Relaxed point defects in Cu3POSe3 (Cm)

Each is one defect in a periodic cell, named by the atoms that it adds and removes. Nearby atoms may have rearranged, and its site needn't be the most stable one. Unless it was free, the lattice is the bulk crystal's, which may come from another functional.

Sb in place of one Se atom (Cu18O6P6SbSe17, charge -1), loosely relaxed in r2SCAN:
48
Lattice="4.1967 7.4517 4.9457 8.1219 3.7258 -4.9139 -8.3029 3.7258 -4.9564" pbc="T T T"
Cu -1.337 5.361 -7.063
Cu 2.845 5.895 -7.123
Cu 2.851 9.024 -7.12
Se -3.432 5.452 -5.931
Se 4.869 5.453 -5.93
Se 0.743 5.729 -5.95
Se 0.768 9.212 -5.89
Cu 3.972 7.456 -5.155
P 0.517 7.454 -4.473
P -3.67 3.725 -4.442
P 4.515 3.736 -4.408
P 4.514 11.159 -4.409
O -4.998 3.726 -3.653
O -0.696 7.484 -3.552
O 3.296 3.685 -3.477
O 7.497 7.46 -3.498
O 3.297 11.201 -3.476
Se 2.497 7.44 -3.346
Se 6.502 11.185 -3.264
Sb -1.512 3.724 -3.15
Se 6.497 3.742 -3.248
Cu 2.846 2.097 -2.135
Cu 2.902 5.363 -2.14
Cu 7.031 5.842 -2.119
Cu -1.106 5.939 -2.103
Cu -1.291 9.075 -2.128
Cu 7.007 9.105 -2.126
Cu 2.852 9.54 -2.132
Se -3.228 5.709 -1.015
Se 4.905 9.163 -0.992
Se 0.746 9.428 -0.981
Se 0.848 1.936 -0.853
Se 4.943 5.67 -0.93
Se -3.346 9.212 -0.923
Se 9.003 9.404 -0.878
Se 0.891 5.534 -0.85
Cu 4.109 11.182 -0.178
Cu 4.015 3.701 -0.136
Cu 8.077 7.424 -0.127
Cu -0.164 7.476 -0.135
Cu 12.159 11.163 -0.069
P 0.607 3.733 0.514
P 4.671 7.426 0.48
O 3.447 7.387 1.392
Se 2.556 3.727 1.673
Se 6.606 7.443 1.656
Cu 2.943 5.847 2.839
Cu 3.049 8.934 2.827

Sb in place of one Se atom (Cu18O6P6SbSe17, charge +1), loosely relaxed in r2SCAN:
48
Lattice="4.1967 7.4517 4.9457 8.1219 3.7258 -4.9139 -8.3029 3.7258 -4.9564" pbc="T T T"
Cu 2.803 5.816 -7.065
Cu 2.83 9.057 -7.099
Se -3.357 5.49 -5.86
Se 4.813 5.467 -5.864
Se 0.719 5.695 -5.893
Se 0.793 9.182 -5.862
Cu 3.96 7.433 -4.996
P 4.564 3.677 -4.482
P -3.602 3.729 -4.429
P 0.488 7.436 -4.44
P 4.569 11.174 -4.425
O 3.319 3.645 -3.602
O -4.829 3.708 -3.522
O 7.466 7.442 -3.509
O -0.734 7.469 -3.528
O 3.341 11.156 -3.514
Se 6.526 3.664 -3.309
Se -1.651 3.767 -3.27
Se 6.518 11.164 -3.261
Se 2.451 7.422 -3.248
Cu 2.77 5.245 -2.189
Cu 7.16 5.837 -2.203
Cu -1.216 1.702 -2.082
Cu 2.904 2.085 -2.115
Cu -1.244 5.897 -2.138
Cu -1.204 9.099 -2.09
Cu 6.964 9.085 -2.095
Cu 2.917 9.57 -2.116
Cu 2.88 12.785 -2.149
Sb 4.982 5.67 -1.146
Se 0.829 1.991 -0.916
Se 0.765 5.511 -0.924
Se -3.304 5.688 -0.928
Se -3.302 9.212 -0.938
Se 4.9 9.199 -0.876
Se 0.841 9.44 -0.916
Se 9.017 9.382 -0.95
Cu 3.787 3.693 -0.32
Cu -0.165 7.498 -0.155
Cu 3.972 11.195 -0.154
Cu 8.076 7.413 -0.136
P 0.574 3.748 0.501
P 4.65 7.47 0.624
Se 2.527 3.738 1.65
O 3.441 7.55 1.564
Se 6.666 7.462 1.712
Cu 2.987 5.842 2.788
Cu 4.12 7.464 4.829

Sb in place of one Se atom (Cu18O6P6SbSe17, atomic moments summing to 0.7 μB), loosely relaxed in r2SCAN:
48
Lattice="4.1967 7.4517 4.9457 8.1219 3.7258 -4.9139 -8.3029 3.7258 -4.9564" pbc="T T T"
Cu 2.8 5.829 -7.072
Cu 2.841 9.059 -7.107
Se -3.36 5.46 -5.865
Se 4.822 5.464 -5.882
Se 0.72 5.722 -5.888
Se 0.806 9.217 -5.867
Cu 3.949 7.436 -5.027
P 4.572 3.683 -4.481
P 0.498 7.468 -4.456
P -3.61 3.712 -4.449
P 4.573 11.168 -4.419
O 3.326 3.651 -3.601
O -4.845 3.707 -3.547
O -0.73 7.481 -3.548
O 7.454 7.464 -3.545
O 3.351 11.152 -3.501
Se 6.538 3.682 -3.315
Se -1.678 3.771 -3.26
Se 2.446 7.412 -3.266
Se 6.53 11.165 -3.267
Cu 2.802 5.232 -2.185
Cu -1.25 5.926 -2.164
Cu 7.15 5.887 -2.202
Cu 2.887 12.787 -2.154
Cu -1.205 1.696 -2.101
Cu 2.911 2.097 -2.124
Cu -1.203 9.094 -2.109
Cu 6.962 9.08 -2.083
Cu 2.936 9.515 -2.096
Sb 4.994 5.652 -1.092
Se 0.763 5.487 -0.957
Se 0.832 1.978 -0.924
Se -3.298 5.693 -0.935
Se -3.298 9.19 -0.95
Se 0.839 9.414 -0.921
Se 9.031 9.386 -0.938
Se 4.915 9.268 -0.83
Cu 3.816 3.668 -0.265
Cu 7.992 7.426 -0.178
Cu -0.141 7.465 -0.156
Cu 3.98 11.241 -0.104
P 0.571 3.747 0.477
P 4.633 7.486 0.599
O 3.418 7.548 1.54
Se 2.505 3.743 1.657
Se 6.642 7.466 1.708
Cu 2.996 5.853 2.784
Cu 4.123 7.446 4.811

B in place of one P atom (BCu18O6P5Se18, charge -2), loosely relaxed in r2SCAN:
48
Lattice="4.1967 7.4517 4.9457 8.1219 3.7258 -4.9139 -8.3029 3.7258 -4.9564" pbc="T T T"
Cu 2.818 5.991 -7.224
Cu 2.85 8.94 -7.228
Cu -1.368 5.353 -6.935
Se 4.808 5.46 -5.911
Se 0.77 5.68 -5.884
Se 0.78 9.187 -5.898
Se -3.413 5.375 -5.76
Cu 3.914 7.452 -5.109
B -3.719 3.724 -4.388
P 4.586 3.738 -4.421
P 0.512 7.437 -4.446
P 4.556 11.162 -4.436
O -4.81 3.732 -3.608
O 3.378 3.723 -3.489
O -0.698 7.443 -3.523
O 7.477 7.447 -3.512
O 3.344 11.172 -3.513
Se -1.789 3.721 -3.352
Se 6.555 3.708 -3.271
Se 2.467 7.482 -3.289
Se 6.517 11.18 -3.287
Cu -1.224 1.756 -2.152
Cu -1.184 5.703 -2.185
Cu 2.955 2.066 -2.053
Cu 2.898 5.396 -2.123
Cu 7.024 5.8 -2.093
Cu -1.169 9.146 -2.086
Cu 6.982 9.107 -2.092
Cu 2.786 9.591 -2.034
Se 0.804 1.988 -0.959
Se -3.29 5.709 -0.997
Se -3.311 9.203 -0.962
Se 0.816 5.505 -0.926
Se 4.929 5.673 -0.909
Se 4.887 9.215 -0.939
Se 9.026 9.41 -0.905
Se 0.763 9.527 -0.814
Cu -0.097 7.497 -0.152
Cu 4.06 3.678 -0.112
Cu 8.106 7.416 -0.142
Cu 3.935 11.192 -0.121
P 0.577 3.733 0.484
P 4.696 7.455 0.502
O 3.479 7.437 1.421
Se 2.521 3.714 1.65
Se 6.654 7.466 1.672
Cu 2.977 5.815 2.786
Cu 4.083 7.465 4.784

B in place of one P atom (BCu18O6P5Se18), loosely relaxed in r2SCAN:
48
Lattice="4.1967 7.4517 4.9457 8.1219 3.7258 -4.9139 -8.3029 3.7258 -4.9564" pbc="T T T"
Cu 2.724 6.03 -7.2
Cu 2.807 8.909 -7.209
Cu -1.394 5.297 -6.997
Se 4.765 5.461 -5.937
Se 0.721 5.659 -5.897
Se 0.778 9.177 -5.904
Se -3.415 5.317 -5.788
Cu 3.944 7.445 -5.076
P 4.595 3.723 -4.462
P 0.517 7.426 -4.455
P 4.566 11.178 -4.442
B -3.665 3.718 -4.331
O -4.758 3.724 -3.565
O 3.379 3.713 -3.539
O 7.518 7.431 -3.5
O -0.694 7.45 -3.539
O 3.355 11.155 -3.519
Se -1.725 3.773 -3.359
Se 6.544 3.674 -3.312
Se 2.463 7.468 -3.295
Se 6.515 11.214 -3.302
Cu 6.982 9.133 -2.155
Cu 3.003 2.089 -2.125
Cu 2.912 5.392 -2.134
Cu 7.054 5.75 -2.143
Cu -1.197 5.756 -2.113
Cu -1.234 1.865 -2.038
Cu -1.145 9.151 -2.05
Cu 2.803 9.58 -2.045
Se 0.864 2.014 -0.983
Se 4.974 5.649 -0.952
Se -3.311 5.716 -0.988
Se -3.3 9.238 -0.961
Se 4.91 9.157 -0.971
Se 9.014 9.406 -0.955
Se 0.847 5.528 -0.92
Se 0.804 9.535 -0.801
Cu 4.033 3.658 -0.205
Cu -0.17 7.509 -0.222
Cu 8.22 7.417 -0.085
Cu 4.057 11.124 -0.072
P 0.607 3.738 0.489
P 4.725 7.418 0.498
O 3.52 7.406 1.418
Se 2.575 3.7 1.627
Se 6.71 7.446 1.654
Cu 2.981 5.814 2.774
Cu 4.04 7.518 4.726

B in place of one P atom (BCu18O6P5Se18, charge -1, atomic moments summing to 0.9 μB), loosely relaxed in r2SCAN:
48
Lattice="4.1967 7.4517 4.9457 8.1219 3.7258 -4.9139 -8.3029 3.7258 -4.9564" pbc="T T T"
Cu 2.763 6.005 -7.202
Cu 2.822 8.935 -7.205
Cu -1.387 5.349 -6.939
Se 4.784 5.464 -5.917
Se 0.739 5.671 -5.882
Se 0.769 9.186 -5.893
Se -3.425 5.35 -5.765
Cu 3.914 7.451 -5.088
P 4.583 3.733 -4.435
P 0.506 7.433 -4.445
P 4.553 11.171 -4.429
B -3.71 3.724 -4.348
O -4.804 3.732 -3.578
O 3.37 3.717 -3.508
O -0.705 7.447 -3.524
O 7.483 7.454 -3.499
O 3.343 11.162 -3.505
Se -1.77 3.753 -3.365
Se 6.54 3.703 -3.278
Se 2.454 7.472 -3.282
Se 6.511 11.196 -3.286
Cu -1.23 1.811 -2.106
Cu 2.957 2.091 -2.073
Cu 2.902 5.393 -2.124
Cu -1.197 5.732 -2.146
Cu 7.025 5.789 -2.101
Cu -1.161 9.149 -2.055
Cu 6.973 9.125 -2.096
Cu 2.789 9.585 -2.039
Se -3.307 5.714 -0.984
Se -3.315 9.218 -0.957
Se 0.819 1.996 -0.949
Se 0.828 5.518 -0.922
Se 4.94 5.66 -0.911
Se 4.884 9.179 -0.95
Se 9.018 9.413 -0.92
Se 0.784 9.531 -0.797
Cu -0.159 7.498 -0.195
Cu 4.025 3.672 -0.149
Cu 8.136 7.419 -0.119
Cu 3.998 11.154 -0.091
P 0.576 3.744 0.494
P 4.696 7.442 0.51
O 3.483 7.437 1.429
Se 2.53 3.712 1.648
Se 6.666 7.46 1.677
Cu 2.971 5.82 2.786
Cu 4.05 7.48 4.767

Sn in place of one P atom (Cu18O6P5Se18Sn, charge -1), loosely relaxed in r2SCAN:
48
Lattice="4.1967 7.4517 4.9457 8.1219 3.7258 -4.9139 -8.3029 3.7258 -4.9564" pbc="T T T"
Cu 2.794 5.845 -7.033
Cu 2.771 9.073 -7.024
Se -3.386 5.635 -6.033
Se 4.85 5.452 -5.922
Se 0.699 5.683 -5.877
Se 0.698 9.224 -5.803
Cu 3.95 7.421 -5.078
P 4.614 3.75 -4.458
Sn -3.759 3.734 -4.405
P 0.472 7.413 -4.443
P 4.6 11.163 -4.441
O 3.365 3.771 -3.579
O -0.742 7.378 -3.522
O 7.502 7.458 -3.492
O 3.365 11.17 -3.539
O -5.37 3.732 -3.268
Se 6.577 3.784 -3.299
Se 2.461 7.39 -3.32
Se 6.543 11.182 -3.264
Se -1.491 3.693 -3.162
Cu 2.859 2.195 -2.19
Cu 2.917 5.328 -2.152
Cu -1.273 9.063 -2.24
Cu 2.891 9.533 -2.181
Cu 2.919 12.827 -2.186
Cu -1.13 1.585 -2.061
Cu -1.13 5.775 -2.063
Cu 7.024 5.87 -2.116
Cu 7.005 9.095 -2.107
Se 0.773 9.286 -1.094
Se -3.28 5.688 -0.957
Se -3.296 9.184 -0.977
Se 4.903 9.23 -0.96
Se 0.89 1.949 -0.866
Se 0.902 5.458 -0.872
Se 4.94 5.751 -0.94
Se 9.042 9.415 -0.901
Cu -0.154 7.387 -0.165
Cu 3.99 3.808 -0.142
Cu 8.067 7.478 -0.095
Cu 4.013 11.178 -0.112
P 0.623 3.716 0.531
P 4.665 7.484 0.482
O 3.438 7.453 1.393
Se 2.567 3.734 1.697
Se 6.589 7.495 1.677
Cu 2.984 5.873 2.796
Cu 4.122 7.429 4.796

Sn in place of one P atom (Cu18O6P5Se18Sn, charge +1), loosely relaxed in r2SCAN:
48
Lattice="4.1967 7.4517 4.9457 8.1219 3.7258 -4.9139 -8.3029 3.7258 -4.9564" pbc="T T T"
Cu 2.752 5.841 -7.046
Cu 2.758 9.063 -7.009
Se -3.408 5.611 -6.063
Se 4.839 5.482 -5.934
Se 0.66 5.669 -5.915
Se 0.682 9.211 -5.82
Cu 3.885 7.453 -5.129
P 4.599 3.757 -4.488
P 0.436 7.4 -4.464
Sn -3.732 3.722 -4.43
P 4.597 11.178 -4.448
O 3.351 3.771 -3.609
O -0.779 7.379 -3.544
O 7.525 7.444 -3.472
O 3.37 11.172 -3.537
Se 2.419 7.358 -3.357
O -5.315 3.741 -3.259
Se 6.55 3.789 -3.33
Se 6.554 11.197 -3.298
Se -1.482 3.702 -3.184
Cu 2.855 2.199 -2.233
Cu 2.88 5.318 -2.171
Cu -1.254 9.061 -2.235
Cu 2.89 9.501 -2.246
Cu 2.872 12.842 -2.222
Cu -1.133 1.607 -2.059
Cu -1.143 5.789 -2.082
Cu 7.003 5.846 -2.124
Cu 6.994 9.104 -2.141
Se 0.807 9.289 -1.118
Se -3.27 5.706 -0.959
Se 4.909 5.739 -0.979
Se -3.278 9.203 -0.978
Se 4.891 9.197 -1.018
Se 0.907 1.947 -0.885
Se 0.884 5.456 -0.884
Se 9.024 9.417 -0.929
Cu -0.134 7.401 -0.19
Cu 4.005 3.789 -0.14
Cu 4.108 11.139 -0.064
Cu 8.136 7.47 -0.039
P 0.626 3.707 0.531
P 4.663 7.474 0.464
O 3.443 7.458 1.381
Se 2.588 3.722 1.688
Se 6.589 7.486 1.673
Cu 2.989 5.861 2.796
Cu 4.073 7.441 4.745

Sn in place of one P atom (Cu18O6P5Se18Sn, atomic moments summing to 0.9 μB), loosely relaxed in r2SCAN:
48
Lattice="4.1967 7.4517 4.9457 8.1219 3.7258 -4.9139 -8.3029 3.7258 -4.9564" pbc="T T T"
Cu 2.772 5.856 -7.037
Cu 2.776 9.069 -7.001
Se -3.402 5.614 -6.03
Se 4.836 5.463 -5.922
Se 0.677 5.678 -5.887
Se 0.695 9.214 -5.797
Cu 3.924 7.432 -5.088
P 4.609 3.752 -4.464
Sn -3.753 3.734 -4.393
P 0.452 7.404 -4.441
P 4.599 11.169 -4.43
O 3.363 3.769 -3.583
O -0.763 7.377 -3.522
O 7.514 7.453 -3.476
O 3.366 11.168 -3.528
O -5.36 3.749 -3.262
Se 6.563 3.782 -3.3
Se 2.439 7.381 -3.326
Se 6.551 11.191 -3.269
Se -1.511 3.695 -3.173
Cu 2.854 2.198 -2.191
Cu 2.915 5.325 -2.157
Cu -1.267 9.062 -2.234
Cu 2.886 9.52 -2.195
Cu 2.889 12.835 -2.191
Cu -1.136 1.592 -2.056
Cu -1.133 5.772 -2.059
Cu 7.02 5.854 -2.114
Cu 7.004 9.095 -2.11
Se 0.785 9.296 -1.095
Se -3.288 9.189 -0.969
Se 4.896 9.214 -0.977
Se 0.894 1.952 -0.868
Se 0.902 5.468 -0.871
Se -3.272 5.698 -0.944
Se 4.931 5.746 -0.944
Se 9.034 9.411 -0.899
Cu -0.156 7.397 -0.182
Cu 3.993 3.799 -0.136
Cu 8.097 7.468 -0.051
Cu 4.032 11.161 -0.09
P 0.626 3.717 0.54
P 4.662 7.484 0.486
O 3.438 7.461 1.398
Se 2.579 3.731 1.702
Se 6.584 7.494 1.693
Cu 2.983 5.872 2.808
Cu 4.113 7.432 4.789

Ge in place of one Se atom (Cu18GeO6P6Se17, charge -2), loosely relaxed in r2SCAN:
48
Lattice="4.1967 7.4517 4.9457 8.1219 3.7258 -4.9139 -8.3029 3.7258 -4.9564" pbc="T T T"
Cu 2.851 5.777 -7.248
Cu 2.912 9.036 -7.23
Cu -1.291 5.559 -6.994
Se 4.862 5.366 -6.03
Se 0.859 9.229 -5.978
Se -3.397 5.474 -5.861
Se 0.827 5.719 -5.917
Cu 4.044 7.466 -5.328
Cu -0.091 4.024 -4.566
P -3.685 3.663 -4.461
P 0.683 7.496 -4.539
P 4.492 3.756 -4.368
P 4.217 10.917 -4.286
O -5.059 3.616 -3.765
O 7.528 7.386 -3.585
O -0.515 7.486 -3.608
O 3.289 3.66 -3.409
Se 2.688 7.478 -3.443
Se 6.403 11.128 -3.341
Se 6.494 3.835 -3.209
O 3.216 11.324 -3.159
Ge -1.82 3.552 -3.062
Cu -0.767 5.633 -2.769
Cu 2.835 9.498 -2.187
Cu 2.919 2.054 -2.112
Cu 2.899 5.424 -2.144
Cu 7.074 5.947 -2.149
Cu -1.436 9.246 -1.83
Cu 6.805 9.527 -1.682
Se -2.941 5.373 -1.643
Se 0.837 5.512 -0.969
Se 4.96 5.82 -0.977
Se 0.744 9.393 -1.006
Se 0.865 1.888 -0.908
Se -3.512 9.08 -0.813
Se 8.962 9.368 -0.797
Se 4.699 9.409 -0.667
Cu 4.055 3.819 -0.192
Cu 8.078 7.349 -0.111
Cu -0.172 7.441 -0.132
Cu 12.167 11.139 -0.046
P 0.618 3.7 0.43
P 4.66 7.485 0.571
O 3.441 7.36 1.482
Se 2.563 3.737 1.596
Se 6.636 7.408 1.691
Cu 3.052 8.969 2.823
Cu 2.869 5.779 2.854

Ge in place of one Se atom (Cu18GeO6P6Se17), relaxed in r2SCAN:
48
Lattice="4.1967 7.4517 4.9457 8.1219 3.7258 -4.9139 -8.3029 3.7258 -4.9564" pbc="T T T"
Cu 2.814 5.682 -7.179
Cu 2.91 9.1 -7.211
Cu -1.35 5.486 -7.009
Se 0.849 9.283 -5.953
Se -3.458 5.424 -5.871
Se 0.741 5.723 -5.866
Se 4.736 5.66 -5.765
Cu 4.034 7.973 -5.062
P -3.779 3.611 -4.467
Cu 0.044 3.933 -4.509
P 0.628 7.541 -4.526
P 4.57 3.776 -4.414
P 4.253 10.871 -4.281
O -5.089 3.582 -3.663
O -0.587 7.534 -3.602
O 3.335 3.709 -3.511
O 7.52 7.414 -3.541
Se 2.582 7.473 -3.333
Se 6.412 11.076 -3.321
Se 6.53 3.79 -3.248
O 3.219 11.276 -3.196
Ge -1.818 3.583 -3.144
Cu -0.647 5.664 -2.724
Cu 2.87 2.07 -2.164
Cu 2.933 5.337 -2.166
Cu 7.047 5.916 -2.135
Cu -1.402 9.06 -2.08
Cu 2.802 9.514 -2.093
Cu -1.342 1.532 -1.994
Se -2.883 5.335 -1.773
Cu 6.847 9.325 -1.808
Se 0.805 1.907 -0.958
Se 4.941 5.79 -0.964
Se 0.686 9.359 -0.989
Se 0.899 5.481 -0.944
Se 9.006 9.477 -0.908
Se -3.408 9.008 -0.824
Se 4.753 9.373 -0.707
Cu 4.093 3.769 -0.155
Cu 8.069 7.478 -0.15
Cu -0.179 7.373 -0.128
P 0.605 3.689 0.461
P 4.661 7.49 0.568
O 3.442 7.43 1.49
Se 2.578 3.776 1.631
Se 6.637 7.402 1.68
Cu 2.989 5.836 2.85
Cu 4.057 7.36 4.766

Ge in place of one Se atom (Cu18GeO6P6Se17, charge -1, atomic moments summing to 0.8 μB), relaxed in r2SCAN:
48
Lattice="4.1967 7.4517 4.9457 8.1219 3.7258 -4.9139 -8.3029 3.7258 -4.9564" pbc="T T T"
Cu 2.827 5.747 -7.208
Cu 2.915 9.079 -7.209
Cu -1.324 5.492 -6.965
Se 0.847 9.271 -5.96
Se -3.436 5.45 -5.857
Se 0.788 5.752 -5.894
Se 4.79 5.467 -5.849
Cu 3.967 7.621 -5.229
Cu -0.065 4.01 -4.594
P -3.731 3.636 -4.458
P 0.638 7.54 -4.519
P 4.562 3.734 -4.369
P 4.24 10.904 -4.297
O -5.073 3.598 -3.705
O 7.524 7.392 -3.567
O -0.577 7.538 -3.597
O 3.335 3.695 -3.451
Se 2.605 7.498 -3.363
Se 6.417 11.122 -3.327
Se 6.533 3.794 -3.213
O 3.223 11.315 -3.195
Ge -1.809 3.557 -3.108
Cu -0.725 5.65 -2.773
Cu 7.059 5.928 -2.151
Cu 2.895 2.058 -2.137
Cu 2.909 5.401 -2.133
Cu 2.823 9.536 -2.123
Cu -1.396 9.117 -2.023
Se -2.917 5.31 -1.674
Cu 6.842 9.464 -1.723
Se 0.848 5.488 -0.966
Se 4.949 5.812 -0.972
Se 0.711 9.383 -0.998
Se 0.838 1.895 -0.931
Se -3.43 9.05 -0.836
Se 9.003 9.407 -0.839
Se 4.734 9.406 -0.691
Cu 4.099 3.801 -0.154
Cu 8.031 7.414 -0.156
Cu -0.142 7.41 -0.109
P 0.611 3.69 0.444
P 4.65 7.503 0.566
O 3.427 7.409 1.478
Se 2.571 3.769 1.621
Se 6.625 7.413 1.681
Cu 2.943 5.83 2.859
Cu 2.941 8.97 2.903
Cu 4.057 7.377 4.821

Ge in place of one Se atom (Cu18GeO6P6Se17, charge +2), loosely relaxed in r2SCAN:
48
Lattice="4.1967 7.4517 4.9457 8.1219 3.7258 -4.9139 -8.3029 3.7258 -4.9564" pbc="T T T"
Cu -1.263 5.355 -7.086
Cu 2.837 5.864 -7.091
Cu 2.838 9.097 -7.064
Se 4.851 5.443 -5.894
Se -3.326 5.541 -5.871
Se 0.766 5.672 -5.879
Se 0.706 9.166 -5.92
Cu 3.925 7.419 -5.079
P 4.572 3.711 -4.458
P -3.588 3.765 -4.432
P 0.473 7.434 -4.44
P 4.603 11.156 -4.41
O -4.82 3.749 -3.529
O 3.35 3.717 -3.544
O 7.477 7.445 -3.507
O -0.732 7.458 -3.508
O 3.385 11.15 -3.49
Se -1.636 3.752 -3.289
Se 2.46 7.452 -3.275
Se 6.533 3.744 -3.25
Se 6.562 11.168 -3.23
Cu 2.796 5.257 -2.205
Cu -1.195 5.875 -2.166
Cu 6.91 5.894 -2.151
Cu -1.185 1.678 -2.126
Cu 2.915 2.076 -2.101
Cu 6.992 9.072 -2.08
Cu 2.919 9.554 -2.117
Cu -1.204 9.129 -2.035
Ge 4.851 5.703 -1.07
Se 0.829 1.98 -0.917
Se 0.805 5.518 -0.913
Se -3.257 5.676 -0.923
Se 4.913 9.122 -0.912
Se -3.314 9.194 -0.915
Se 0.849 9.467 -0.919
Se 9.047 9.348 -0.845
Cu 3.776 3.753 -0.34
Cu 7.864 7.364 -0.252
Cu 3.933 11.143 -0.224
Cu -0.071 7.505 -0.084
P 0.589 3.732 0.51
P 4.653 7.384 0.604
O 3.432 7.506 1.53
Se 2.538 3.756 1.66
Se 6.631 7.449 1.72
Cu 2.97 5.87 2.806
Cu 4.185 7.454 4.932

Ge in place of one Se atom (Cu18GeO6P6Se17, charge +1, atomic moments summing to 0.8 μB), loosely relaxed in r2SCAN:
48
Lattice="4.1967 7.4517 4.9457 8.1219 3.7258 -4.9139 -8.3029 3.7258 -4.9564" pbc="T T T"
Cu -1.283 5.355 -7.079
Cu 2.817 5.839 -7.086
Cu 2.817 9.082 -7.089
Se 4.838 5.447 -5.903
Se -3.347 5.542 -5.868
Se 0.753 5.666 -5.876
Se 0.72 9.163 -5.908
Cu 3.935 7.411 -5.059
P 4.579 3.693 -4.481
P -3.598 3.762 -4.436
P 0.486 7.425 -4.444
P 4.586 11.163 -4.419
O 3.345 3.681 -3.59
O -4.83 3.736 -3.534
O 7.482 7.432 -3.504
O -0.724 7.459 -3.518
O 3.363 11.159 -3.503
Se 6.538 3.726 -3.275
Se -1.645 3.757 -3.287
Se 2.466 7.449 -3.262
Se 6.538 11.157 -3.238
Cu 2.909 2.112 -2.154
Cu -1.234 5.886 -2.155
Cu -1.19 1.662 -2.14
Cu 2.821 5.314 -2.142
Cu 6.936 5.897 -2.132
Cu -1.196 9.117 -2.059
Cu 6.985 9.068 -2.071
Cu 2.918 9.575 -2.121
Ge 4.885 5.716 -1.099
Se 0.831 1.995 -0.943
Se 0.774 5.516 -0.923
Se -3.294 5.677 -0.932
Se 4.904 9.13 -0.905
Se -3.305 9.201 -0.926
Se 9.052 9.351 -0.899
Se 0.85 9.46 -0.912
Cu 3.779 3.781 -0.38
Cu 7.955 7.383 -0.201
Cu 3.966 11.144 -0.185
Cu -0.13 7.503 -0.124
P 0.584 3.734 0.499
P 4.668 7.375 0.584
O 3.451 7.496 1.517
Se 2.543 3.742 1.629
Se 6.647 7.448 1.712
Cu 2.993 5.841 2.78
Cu 4.146 7.475 4.857

Ru in place of one P atom (Cu18O6P5RuSe18, charge -3), loosely relaxed in r2SCAN:
48
Lattice="4.1967 7.4517 4.9457 8.1219 3.7258 -4.9139 -8.3029 3.7258 -4.9564" pbc="T T T"
Cu 2.704 5.982 -7.157
Cu 2.723 8.882 -7.172
Cu -1.405 5.367 -6.923
Se 4.731 5.457 -6.046
Se -3.462 5.345 -5.772
Se 0.714 5.675 -5.824
Se 0.748 9.267 -5.797
Cu 3.904 7.465 -5.205
Cu -7.629 3.681 -4.493
P 4.658 3.746 -4.458
P 4.581 11.157 -4.485
P 0.503 7.461 -4.42
Ru -4.11 3.711 -4.094
O 3.365 11.149 -3.569
O -5.983 3.701 -3.46
O 3.462 3.703 -3.503
Se -1.714 3.851 -3.46
O 7.54 7.441 -3.53
O -0.699 7.516 -3.5
Se 6.679 3.688 -3.352
Se 2.501 7.5 -3.324
Se 6.527 11.153 -3.313
Cu 2.956 5.42 -2.163
Cu 7.102 5.736 -2.164
Cu 2.914 2.101 -2.069
Cu -1.17 5.667 -2.067
Cu 7.066 9.092 -2.112
Cu 2.757 9.666 -2.065
Cu -1.25 2.178 -1.978
Cu -1.166 9.12 -2.037
Se -3.358 5.744 -1.107
Se 5.013 5.658 -0.979
Se 4.929 9.14 -1.041
Se -3.335 9.215 -0.965
Se 9.127 9.429 -0.966
Se 0.786 1.919 -0.921
Se 0.883 5.496 -0.927
Se 0.779 9.507 -0.771
Cu 4.087 3.703 -0.205
Cu -0.101 7.453 -0.192
Cu 3.965 11.074 -0.235
Cu 8.133 7.547 -0.096
P 0.633 3.702 0.452
P 4.745 7.407 0.456
O 3.522 7.31 1.342
Se 2.578 3.661 1.585
Se 6.665 7.459 1.679
Cu 3.051 5.743 2.613

Ru in place of one P atom (Cu18O6P5RuSe18, charge -1), loosely relaxed in r2SCAN:
48
Lattice="4.1967 7.4517 4.9457 8.1219 3.7258 -4.9139 -8.3029 3.7258 -4.9564" pbc="T T T"
Cu 2.834 9.003 -7.172
Cu -1.31 5.383 -7.122
Cu 2.773 5.891 -7.127
Se 4.826 5.412 -5.949
Se -3.338 5.457 -5.854
Se 0.755 9.196 -5.879
Se 0.711 5.604 -5.815
Cu 4.005 7.434 -5.123
P 0.519 7.414 -4.475
P 4.608 11.172 -4.472
P 4.616 3.713 -4.449
Ru -3.754 3.708 -4.273
O 3.382 11.177 -3.564
O 3.395 3.716 -3.531
O -0.679 7.451 -3.533
O 7.539 7.458 -3.509
O -5.382 3.704 -3.402
Se 6.581 3.762 -3.285
Se 2.501 7.411 -3.35
Se 6.561 11.165 -3.306
Se -1.638 3.719 -3.161
Cu 2.944 5.327 -2.173
Cu -1.139 9.111 -2.2
Cu 2.837 9.515 -2.186
Cu -1.116 1.669 -2.075
Cu 2.997 2.099 -2.125
Cu -1.117 5.798 -2.114
Cu 7.034 5.877 -2.122
Cu 6.975 9.119 -2.074
Se -3.271 5.718 -1.024
Se -3.248 9.199 -0.995
Se 0.924 1.952 -0.892
Se 0.907 5.486 -0.914
Se 4.945 5.737 -0.943
Se 4.87 9.271 -0.923
Se 0.814 9.441 -0.94
Se 9.051 9.393 -0.917
Cu 3.546 11.164 -0.28
Cu -0.047 7.445 -0.157
Cu 4.118 3.737 -0.127
Cu 8.119 7.428 -0.115
P 0.646 3.726 0.497
P 4.679 7.497 0.486
O 3.464 7.459 1.409
Se 2.599 3.748 1.654
Se 6.631 7.484 1.663
Cu 3.013 5.862 2.788
Cu 4.135 7.435 4.793
